Relaxed structures: Cmc21 WP2(021) on Pbca PdS2(001)

5 cells of WP2(021) on 4 of PdS2(001), with [5-12] along [100]; the film is strained by +4.6% and −1.6% in the plane and −0.6% along its normal. The learned potential PET-MAD placed the film on the substrate, for up to three pairs of terminations. DFT then relaxed up to 6 Å on each side of the interface, with the rest of the substrate held and the rest of the film rigid, and the same atoms of each slab alone.

The interface (80 P, 48 Pd, 96 S and 40 W atoms), relaxed in r2SCAN+rVV10:
264
Lattice="10.9599 0 0 0 11.1177 0 0 0 50.4" pbc="T T F"
S 3.313 2.149 7.12
S 8.793 2.149 7.12
S 4.91 4.926 7.12
S 10.39 4.926 7.12
S 3.313 7.708 7.12
S 8.793 7.708 7.12
S 4.91 10.484 7.12
S 10.39 10.484 7.12
Pd 5.473 2.764 7.769
Pd 10.953 2.764 7.769
Pd 2.749 5.544 7.765
Pd 8.229 5.544 7.765
Pd 5.473 8.323 7.769
Pd 10.953 8.323 7.769
Pd 2.749 11.103 7.765
Pd 8.229 11.103 7.765
S 0.579 0.596 8.352
S 6.059 0.596 8.352
S 2.164 3.379 8.351
S 7.644 3.379 8.351
S 0.579 6.155 8.352
S 6.059 6.155 8.352
S 2.164 8.937 8.351
S 7.644 8.937 8.351
S 3.317 0.614 10.862
S 8.797 0.614 10.862
S 4.904 3.392 10.862
S 10.383 3.392 10.862
S 3.317 6.173 10.862
S 8.797 6.173 10.862
S 4.904 8.951 10.862
S 10.383 8.951 10.862
Pd 0 0 11.469
Pd 5.48 0 11.469
Pd 2.74 2.779 11.469
Pd 8.22 2.779 11.469
Pd 0 5.559 11.469
Pd 5.48 5.559 11.469
Pd 2.74 8.338 11.469
Pd 8.22 8.338 11.469
S 0.574 2.168 12.086
S 6.054 2.168 12.086
S 2.166 4.947 12.086
S 7.646 4.947 12.086
S 0.574 7.726 12.086
S 6.054 7.726 12.086
S 2.166 10.506 12.086
S 7.646 10.506 12.086
S 3.314 2.168 14.623
S 8.794 2.168 14.623
S 4.906 4.947 14.623
S 10.386 4.947 14.623
S 3.314 7.726 14.623
S 8.794 7.726 14.623
S 4.906 10.506 14.623
S 10.386 10.506 14.623
Pd 2.74 0 15.24
Pd 8.22 0 15.24
Pd 0 2.779 15.24
Pd 5.48 2.779 15.24
Pd 2.74 5.559 15.24
Pd 8.22 5.559 15.24
Pd 0 8.338 15.24
Pd 5.48 8.338 15.24
S 0.574 0.612 15.857
S 6.054 0.612 15.857
S 2.166 3.391 15.857
S 7.646 3.391 15.857
S 0.574 6.171 15.857
S 6.054 6.171 15.857
S 2.166 8.95 15.857
S 7.646 8.95 15.857
S 3.314 0.612 18.395
S 8.794 0.612 18.395
S 4.906 3.391 18.395
S 10.386 3.391 18.395
S 3.314 6.171 18.395
S 8.794 6.171 18.395
S 4.906 8.95 18.395
S 10.386 8.95 18.395
Pd 0 0 19.012
Pd 5.48 0 19.012
Pd 2.74 2.779 19.012
Pd 8.22 2.779 19.012
Pd 0 5.559 19.012
Pd 5.48 5.559 19.012
Pd 2.74 8.338 19.012
Pd 8.22 8.338 19.012
S 0.574 2.168 19.628
S 6.054 2.168 19.628
S 2.166 4.947 19.628
S 7.646 4.947 19.628
S 0.574 7.726 19.628
S 6.054 7.726 19.628
S 2.166 10.506 19.628
S 7.646 10.506 19.628
S 3.314 2.168 22.166
S 8.794 2.168 22.166
S 4.906 4.947 22.166
S 10.386 4.947 22.166
S 3.314 7.726 22.166
S 8.794 7.726 22.166
S 4.906 10.506 22.166
S 10.386 10.506 22.166
Pd 2.739 0.001 22.796
Pd 8.22 0.002 22.783
Pd 0 2.779 22.793
Pd 5.48 2.782 22.786
Pd 2.743 5.562 22.788
Pd 8.222 5.559 22.787
Pd -0.001 8.339 22.779
Pd 5.48 8.342 22.785
S 0.569 0.61 23.417
S 6.058 0.614 23.406
S 2.167 3.395 23.402
S 7.645 3.391 23.406
S 0.576 6.176 23.399
S 6.058 6.176 23.392
S 2.159 8.95 23.404
S 7.649 8.956 23.408
S 3.365 0.654 25.824
S 10.314 3.445 25.799
S 3.259 6.155 25.849
S 8.863 6.206 25.839
S 4.898 9.014 25.832
S 4.937 3.314 25.916
S 8.743 0.584 26.128
S 10.4 8.966 26.093
Pd 5.461 5.529 26.276
Pd 2.751 2.795 26.494
Pd 2.749 8.331 26.47
Pd 10.951 5.563 26.62
Pd 8.223 8.324 26.569
Pd 5.466 0 26.679
Pd 10.933 0.03 26.659
Pd 8.234 2.762 26.702
S 7.592 4.964 26.936
S 6.049 7.662 26.888
S 0.554 2.263 26.993
S 2.181 10.524 26.996
S 2.203 4.952 27.19
S 6.028 2.19 27.318
S 0.625 7.718 27.278
S 7.6 10.435 27.409
P 9.006 2.874 29.442
P 0.244 0.569 29.499
P 4.656 7.37 29.534
P 10.576 4.473 29.625
P 6.973 5.259 29.634
P 8.511 6.842 29.647
P 2.583 9.616 29.623
P 4.139 0.068 29.666
P 1.839 2.16 29.679
P 6.21 8.971 29.7
P 7.052 0.89 30.933
P 4.875 3.117 30.941
P 2.666 5.326 30.886
P 0.488 7.544 30.949
P 9.242 9.779 30.935
W 9.469 1.112 31.138
W 7.309 3.372 31.169
W 5.106 5.583 31.186
W 2.915 7.779 31.21
W 0.733 9.992 31.187
W 0.95 3.552 31.543
W 3.157 1.346 31.612
W 9.729 5.793 31.582
W 7.526 8.025 31.602
W 5.338 10.25 31.635
P 0.751 1.141 32.341
P 9.525 3.368 32.333
P 7.328 5.596 32.361
P 5.129 7.805 32.367
P 2.94 10.034 32.374
P 5.03 1.023 33.244
P 2.825 3.237 33.215
P 0.631 5.453 33.215
P 9.4 7.683 33.234
P 7.219 9.914 33.229
P 8.743 0.354 33.418
P 6.556 2.576 33.423
P 4.349 4.798 33.424
P 2.16 7.007 33.432
P 10.923 9.239 33.43
P 0.729 1.136 34.511
P 9.504 3.355 34.506
P 7.309 5.581 34.531
P 5.117 7.803 34.528
P 2.923 10.028 34.538
W 3.208 1.411 34.865
W 1.016 3.634 34.865
W 9.784 5.858 34.865
W 7.592 8.081 34.865
W 5.4 10.305 34.865
W 7.775 1.587 35.335
W 5.583 3.81 35.335
W 3.392 6.034 35.335
W 1.2 8.257 35.335
W 9.967 10.481 35.335
P 5.389 1.402 36.083
P 3.197 3.626 36.083
P 1.006 5.849 36.083
P 9.773 8.073 36.083
P 7.581 10.296 36.083
P 9.65 1.272 36.918
P 7.458 3.496 36.918
P 5.266 5.719 36.918
P 3.074 7.943 36.918
P 0.882 10.166 36.918
P 2.431 0.592 37.108
P 0.239 2.815 37.108
P 9.007 5.039 37.108
P 6.815 7.262 37.108
P 4.623 9.486 37.108
P 5.368 1.365 38.233
P 3.176 3.589 38.233
P 0.984 5.812 38.233
P 9.752 8.036 38.233
P 7.56 10.259 38.233
W 7.844 1.652 38.556
W 5.652 3.876 38.556
W 3.46 6.099 38.556
W 1.268 8.323 38.556
W 10.036 10.546 38.556
W 1.408 1.781 39.014
W 10.176 4.005 39.014
W 7.984 6.228 39.014
W 5.792 8.452 39.014
W 3.6 10.675 39.014
P 10.01 1.623 39.857
P 7.818 3.847 39.857
P 5.626 6.07 39.857
P 3.434 8.294 39.857
P 1.242 10.517 39.857
P 3.336 1.503 40.539
P 1.144 3.727 40.539
P 9.912 5.951 40.539
P 7.72 8.174 40.539
P 5.528 10.398 40.539
P 7.064 0.834 40.754
P 4.872 3.058 40.754
P 2.68 5.281 40.754
P 0.488 7.505 40.754
P 9.256 9.728 40.754
P 9.994 1.617 42.08
W 1.568 1.943 42.116
P 7.802 3.841 42.08
W 10.335 4.167 42.116
P 5.61 6.064 42.08
W 8.143 6.39 42.116
P 3.418 8.288 42.08
W 5.951 8.614 42.116
P 1.226 10.511 42.08
W 3.76 10.838 42.116
W 6.043 2.017 42.557
W 3.851 4.241 42.557
W 1.66 6.465 42.557
W 10.427 8.688 42.557
W 8.236 10.912 42.557
P 3.744 1.917 43.288
P 1.552 4.14 43.288
P 10.32 6.364 43.288
P 8.128 8.587 43.288
P 5.936 10.811 43.288

The strained slab of Cmc21 WP2(021) alone (80 P and 40 W atoms), relaxed in r2SCAN+rVV10:
120
Lattice="10.9599 0 0 0 11.1177 0 0 0 28" pbc="T T F"
P 10.951 0.361 7.006
P 8.949 2.897 7.156
P 2.504 9.482 7.172
P 4.035 0.007 7.345
P 6.944 5.256 7.297
P 8.523 6.83 7.321
P 4.816 7.447 7.311
P 6.363 9.043 7.319
P 10.56 4.46 7.354
P 1.475 1.885 7.613
P 7.074 0.892 8.633
P 4.851 3.112 8.618
P 2.678 5.322 8.615
P 0.48 7.573 8.63
P 9.246 9.778 8.682
W 9.46 1.118 8.834
W 0.72 9.968 8.836
W 7.264 3.372 8.873
W 5.132 5.6 8.914
W 2.942 7.763 8.877
W 3.12 1.332 9.294
W 0.939 3.545 9.282
W 9.699 5.769 9.291
W 7.526 8.016 9.298
W 5.311 10.219 9.291
P 9.508 3.38 10.04
P 2.948 10.024 10.045
P 0.768 1.16 10.08
P 7.311 5.59 10.075
P 5.129 7.801 10.078
P 5.031 0.986 10.93
P 2.821 3.233 10.915
P 0.607 5.474 10.927
P 9.391 7.684 10.925
P 7.206 9.9 10.925
P 8.726 0.342 11.111
P 6.54 2.571 11.118
P 4.348 4.793 11.128
P 2.158 7.016 11.12
P 10.921 9.233 11.113
P 0.724 1.129 12.245
P 9.492 3.351 12.212
P 7.302 5.576 12.236
P 5.108 7.801 12.238
P 2.915 10.022 12.214
W 3.201 1.407 12.563
W 1.009 3.631 12.563
W 9.777 5.854 12.563
W 7.585 8.078 12.563
W 5.393 10.301 12.563
W 7.769 1.583 13.033
W 5.577 3.807 13.033
W 3.385 6.03 13.033
W 1.193 8.254 13.033
W 9.961 10.477 13.033
P 5.383 1.398 13.78
P 3.191 3.622 13.78
P 0.999 5.846 13.78
P 9.767 8.069 13.78
P 7.575 10.293 13.78
P 9.643 1.269 14.616
P 7.452 3.492 14.616
P 5.259 5.716 14.616
P 3.068 7.939 14.616
P 0.876 10.163 14.616
P 2.424 0.588 14.806
P 0.232 2.812 14.806
P 9 5.035 14.806
P 6.808 7.259 14.806
P 4.616 9.482 14.806
P 5.361 1.362 15.93
P 3.169 3.585 15.93
P 0.977 5.809 15.93
P 9.745 8.032 15.93
P 7.553 10.256 15.93
W 7.838 1.648 16.253
W 5.646 3.872 16.253
W 3.454 6.095 16.253
W 1.262 8.319 16.253
W 10.03 10.543 16.253
W 1.401 1.778 16.711
W 10.169 4.001 16.711
W 7.977 6.225 16.711
W 5.785 8.448 16.711
W 3.593 10.672 16.711
P 10.003 1.619 17.555
P 7.811 3.843 17.555
P 5.619 6.066 17.555
P 3.427 8.29 17.555
P 1.235 10.514 17.555
P 3.329 1.5 18.237
P 1.137 3.723 18.237
P 9.905 5.947 18.237
P 7.713 8.17 18.237
P 5.521 10.394 18.237
P 7.057 0.83 18.452
P 4.865 3.054 18.452
P 2.673 5.278 18.452
P 0.481 7.501 18.452
P 9.249 9.725 18.452
P 9.987 1.613 19.778
W 1.561 1.94 19.814
P 7.795 3.837 19.778
W 10.329 4.163 19.814
P 5.603 6.061 19.778
W 8.137 6.387 19.814
P 3.411 8.284 19.778
W 5.945 8.61 19.814
P 1.22 10.508 19.778
W 3.753 10.834 19.814
W 6.037 2.014 20.255
W 3.845 4.237 20.255
W 1.653 6.461 20.255
W 10.421 8.684 20.255
W 8.229 10.908 20.255
P 3.737 1.913 20.985
P 1.545 4.136 20.985
P 10.313 6.36 20.985
P 8.121 8.584 20.985
P 5.929 10.807 20.985
